Relaxed crystal structures

LiZnCrF6 (P312), relaxed in r2SCAN+U:
{"group": "P312", "cell": {"a": 5.114, "c": 4.408}, "sites": [["Cr", "1a", 0, 0, 0], ["Zn", "1c", "1/3", "2/3", 0], ["Li", "1f", "2/3", "1/3", 0.5], ["F", "6l", 0.3135, 0.3171, 0.2361]]}

Li3CrF6 (C2/m), relaxed in r2SCAN+U:
{"group": "C2/m", "cell": {"a": 4.949, "b": 8.915, "c": 4.849, "beta": 105.55}, "sites": [["Cr", "2a", 0, 0, 0], ["Li", "4g", 0, 0.3259, 0], ["Li", "2d", 0, 0.5, 0.5], ["F", "4i", 0.7313, 0, 0.2228], ["F", "8j", 0.232, 0.1518, 0.2203]]}

KLi2CrF6 (P-31m), relaxed in r2SCAN+U:
{"group": "P-31m", "cell": {"a": 5.074, "c": 6.455}, "sites": [["Cr", "1a", 0, 0, 0], ["K", "1b", 0, 0, 0.5], ["Li", "2c", "1/3", "2/3", 0], ["F", "6k", 0.3154, 0, 0.1616]]}
